Relaxed structures: Fm-3m Cu(111) on R-3m Ca2AsI(0001)

6 cells of Cu(111) on 2 of Ca2AsI(0001), with [1-21] along [11-20]; the film is strained by +0.0% and +0.0% in the plane and +0.1% along its normal. The learned potential PET-MAD placed the film on the substrate, for up to three pairs of terminations. DFT then relaxed up to 6 Å on each side of the interface, with the rest of the substrate held and the rest of the film rigid, and the same atoms of each slab alone.

The interface (As6Ca12Cu36I6), relaxed in r2SCAN+rVV10:
60
Lattice="-2.186 3.7862 0 -6.5579 -3.7862 0 0 0 48" pbc="T T F"
I -2.314 1.185 7.086
Ca -2.337 3.697 9.099
Ca -4.257 0.061 9.291
As -6.56 -1.265 10.519
As -4.376 2.517 10.778
Ca -6.616 1.226 12.044
Ca -2.135 1.288 12.126
I -4.372 0 14.336
I 0 0 14.336
Ca -6.558 -1.262 16.594
Ca -2.186 -1.262 16.594
As -4.372 -2.524 18.037
As -2.186 1.262 18.037
Ca -4.372 0 19.48
Ca 0 0 19.48
I -6.558 -1.262 21.739
I -2.186 -1.262 21.739
Ca -6.575 1.24 23.93
Ca -2.146 1.276 23.978
As -4.388 -0.025 25.349
As -8.704 0.013 25.413
Ca -4.395 2.49 26.745
Ca -6.506 -1.24 26.892
I -2.214 1.214 28.55
Cu -5.838 0.034 30.74
Cu -5.805 -2.475 30.775
Cu -7.984 -1.193 30.816
Cu -3.68 -1.248 30.789
Cu -3.695 1.292 30.834
Cu -1.46 0.031 30.874
Cu -6.559 -3.731 32.829
Cu -4.373 -2.493 32.844
Cu -6.559 -1.223 32.826
Cu -2.209 -1.215 32.837
Cu -4.382 0.039 32.831
Cu -2.2 1.323 32.858
Cu -7.304 -2.462 34.888
Cu -5.118 -1.199 34.875
Cu -7.306 0.058 34.879
Cu -2.932 0.064 34.889
Cu -5.114 1.325 34.884
Cu -2.934 2.593 34.887
Cu -5.836 -2.479 36.928
Cu -8.022 -1.217 36.928
Cu -3.65 -1.217 36.928
Cu -5.836 0.045 36.928
Cu -1.464 0.045 36.928
Cu -3.65 1.307 36.928
Cu -6.568 -3.748 38.96
Cu -4.382 -2.485 38.96
Cu -6.568 -1.223 38.96
Cu -2.196 -1.223 38.96
Cu -4.382 0.039 38.96
Cu -2.196 1.301 38.96
Cu -7.296 -2.485 40.988
Cu -5.11 -1.223 40.988
Cu -7.296 0.039 40.988
Cu -2.924 0.039 40.988
Cu -5.11 1.301 40.988
Cu -2.924 2.563 40.988

The strained slab of Fm-3m Cu(111) alone (Cu36), relaxed in r2SCAN+rVV10:
36
Lattice="-2.186 3.7862 0 -6.5579 -3.7862 0 0 0 24" pbc="T T F"
Cu -5.82 -2.494 6.896
Cu -8.006 -1.232 6.896
Cu -3.634 -1.232 6.896
Cu -5.82 0.031 6.896
Cu -1.448 0.031 6.896
Cu -3.634 1.293 6.896
Cu -6.553 -3.749 8.925
Cu -4.367 -2.487 8.925
Cu -6.553 -1.225 8.925
Cu -2.181 -1.225 8.925
Cu -4.367 0.038 8.925
Cu -2.18 1.3 8.925
Cu -7.296 -2.459 10.974
Cu -5.11 -1.197 10.974
Cu -7.296 0.065 10.974
Cu -2.924 0.065 10.974
Cu -5.11 1.327 10.974
Cu -2.924 2.589 10.974
Cu -5.825 -2.482 13.015
Cu -8.011 -1.22 13.015
Cu -3.639 -1.22 13.015
Cu -5.825 0.042 13.015
Cu -1.453 0.042 13.015
Cu -3.639 1.304 13.015
Cu -6.557 -3.75 15.047
Cu -4.371 -2.488 15.047
Cu -6.557 -1.226 15.047
Cu -2.185 -1.226 15.047
Cu -4.371 0.036 15.047
Cu -2.185 1.298 15.047
Cu -7.285 -2.488 17.075
Cu -5.099 -1.226 17.075
Cu -7.285 0.036 17.075
Cu -2.913 0.036 17.075
Cu -5.099 1.298 17.075
Cu -2.913 2.56 17.075
